Crystal record: LuRu2GaC (Cmcm)

LuRu2GaC was modelled from YRu2GaC (Cmcm; itself a constructed crystal) by replacing Y by Lu.

How was it computed?
The geometry is from PBEsol (our DFT code, 420 eV cutoff) under symmetry constraints. Single-point runs followed with the hybrid HSE12s (our DFT code). Values from the hybrid HSE06 (our DFT code) and the machine-learned potential PET-OMat-S follow a separate relaxation.

Computing times, on virtual CPUs of a shared AMD EPYC server
Method | k-points | One run
PBEsol (our DFT code) | 9×9×5 | 42 s on 2 CPUs
r2SCAN (VASP) | 9×9×5 | not given
HSE12s (our DFT code) | 9×9×5 | 3.8 min on 12 CPUs
HSE06 (our DFT code) | 9×9×5 | 2.7 min on 16 CPUs
PET-OMat-S | n/a | under 1 s on 1 CPU
One run is the wall time to compute the 10-atom cell from scratch, at fixed geometry with those k-points, plus any analysis of its bands, orbitals and charges, which differs between methods.

The cell's proportions changed by 32% as it relaxed. The formation energy's elemental references include diamond-cubic C. HSE06 tends to make a metal's bands too wide and its moments too large, so a GGA is often nearer to measurement. HSE12s tends to make a metal's bands too wide and its moments too large, so a GGA is often nearer to measurement. HSE12s is a refit of the screened hybrid HSE06, with more exact exchange of half the range. The density of states is a broadened average over interpolated bands, and can be 20% or more from the value at the Fermi level itself.

Where are the atoms?
The crystal is orthorhombic (Cmcm). Its primitive cell in extended XYZ format, in Å:
10
Lattice="1.5968 -5.959 0 1.5968 5.959 0 0 0 7.6212" pbc="T T T"
C 0 0 0
C 0 0 3.811
Ga 1.597 3.016 1.905
Ga 1.597 -3.016 5.716
Lu 1.597 -0.348 1.905
Lu 1.597 0.348 5.716
Ru 1.597 -4.156 0.342
Ru 1.597 4.156 7.28
Ru 1.597 4.156 4.152
Ru 1.597 -4.156 3.469

What is known of its stability?
At 0 K, PET-OMat-S finds no imaginary vibration in a supercell of 80 atoms.

What does the calculation predict?
Property | PBEsol | HSE06 | PET-OMat-S | HSE12s
Formation energy (eV/atom) | −0.358 | −0.476 | −0.400 | n/a
Volume per atom (Å³) | 14.50 | 14.81 | 15.01 | n/a
Bulk modulus (GPa) | n/a | n/a | 153 | n/a
Density of states at E_F (states/eV per atom) | 0.47 | 0.34 | n/a | 0.36

It has no band gap in PBEsol, and the states at the Fermi level are mainly Ru d. It has none in HSE12s or HSE06 either.